Relaxed point defects in Sr4MgFe3O12 (Im-3m)

Each is one defect in a periodic cell, named by the atoms that it adds and removes. Nearby atoms may have rearranged, and its site needn't be the most stable one. Unless it was free, the lattice is the bulk crystal's, which may come from another functional.

One O vacancy (Fe12Mg4O47Sr16, net moment 42.1 μB), relaxed in r2SCAN:
79
Lattice="-7.665 -7.665 0 -7.665 0 7.665 15.33 15.33 -15.33" pbc="T T T"
Sr 9.581 9.642 -13.474
O 5.721 7.665 -11.497
Fe 7.54 7.665 -11.497
O 7.785 9.513 -11.497
O 9.457 11.532 -11.497
Mg 11.492 11.492 -11.497
O 11.492 13.536 -11.497
O 3.859 7.665 -9.572
Sr 5.741 9.602 -9.566
O 7.659 11.49 -9.581
Sr 9.581 13.413 -9.581
Sr 1.916 1.977 -9.521
O 1.916 3.832 -7.665
O 3.838 5.749 -7.657
Mg 0.005 7.665 -7.66
O 2.04 7.665 -7.699
Fe 3.824 7.665 -7.678
O 3.838 9.581 -7.657
O 7.656 9.701 -7.66
Fe 3.839 11.497 -7.665
O 5.749 11.497 -7.665
Fe 7.659 11.497 -7.665
O 7.656 13.294 -7.67
O 5.625 7.665 -7.63
O 3.841 11.503 -5.868
Sr 1.916 5.688 -5.809
Sr 5.757 9.596 -5.769
Sr 5.741 13.393 -5.764
Sr 1.916 1.917 -5.749
O -0.006 3.84 -5.749
O 3.713 7.665 -5.681
O 0.151 7.665 -5.606
Fe -3.707 0 -3.832
O -1.889 0 -3.832
O -0.026 1.925 -3.832
Fe 0.008 3.82 -3.832
O 1.792 3.798 -3.832
Mg 3.827 3.838 -3.832
O -1.792 3.868 -3.832
O 0.12 5.817 -3.832
O 3.682 5.892 -3.832
O 3.682 9.438 -3.832
O 0.151 7.665 -2.059
O -3.952 0 -1.984
Sr -5.749 -1.977 -1.856
Sr -1.908 1.931 -1.896
Sr 1.916 1.917 -1.916
O -0.006 3.84 -1.916
Sr -1.924 5.728 -1.901
O -3.824 3.838 -1.797
O -5.749 -3.832 0
O -3.827 -1.916 -0.008
O -5.625 0 0.034
Fe -3.841 0 0.013
O -2.04 0 -0.035
O -3.827 1.916 -0.008
O -0.009 2.036 -0.005
Fe -3.826 3.832 0
O -1.916 3.832 0
Fe -0.006 3.832 0
O -0.009 5.629 0.005
Mg 0.005 7.665 -0.005
O -3.824 3.827 1.797
O -7.671 -3.84 1.916
Sr -5.749 -1.917 1.916
O -3.806 0 1.907
Sr -1.924 1.937 1.901
Sr -1.908 5.734 1.896
O -7.66 0 2.038
O -9.457 -3.868 3.832
Fe -7.657 -3.82 3.832
O -7.691 -1.925 3.832
Fe -7.634 0 3.832
O -5.749 0 3.832
Fe -3.864 0 3.832
O -3.838 1.794 3.832
O -7.66 0 5.627
Sr -9.573 -1.931 5.769
O -11.489 -3.838 5.868
